Relaxed structures: AgIn2 with Cu on 1 of 8 Ag sites and Sn on 5 of 16 In sites

The cell and atoms relaxed within their starting symmetry. The learned potential PET-MAD chose the sites of any additives.

The crystal (Ag7CuIn11Sn5), relaxed in r2SCAN:
24
Lattice="8.9285 -0.016 -0.0467 -3.5874 8.1549 0.0578 -3.6051 -3.4494 7.3878" pbc="T T T"
Sn 6.288 2.804 0.093
In 4.47 5.808 0.695
Ag -0.921 0.614 0.958
Ag 1.784 4.646 0.95
In 5.288 -0.484 1.166
In 1.816 -0.105 1.833
In 3.553 2.382 1.83
In -0.026 2.869 2.598
Cu -2.696 1.766 2.799
Ag -0.022 5.827 2.814
Sn -2.755 4.615 2.97
Sn -1.069 -0.389 3.698
In 2.711 5.125 3.692
Sn 4.601 -0.008 4.315
Ag 1.761 -1.139 4.597
Ag 4.45 2.908 4.556
In 1.71 1.809 4.831
In -1.757 2.249 5.491
In -0.109 4.791 5.585
In -3.554 5.228 6.258
Ag -0.028 0.042 6.461
Ag 2.627 4.104 6.457
In -2.757 -1.098 6.74
Sn -4.533 1.908 7.4
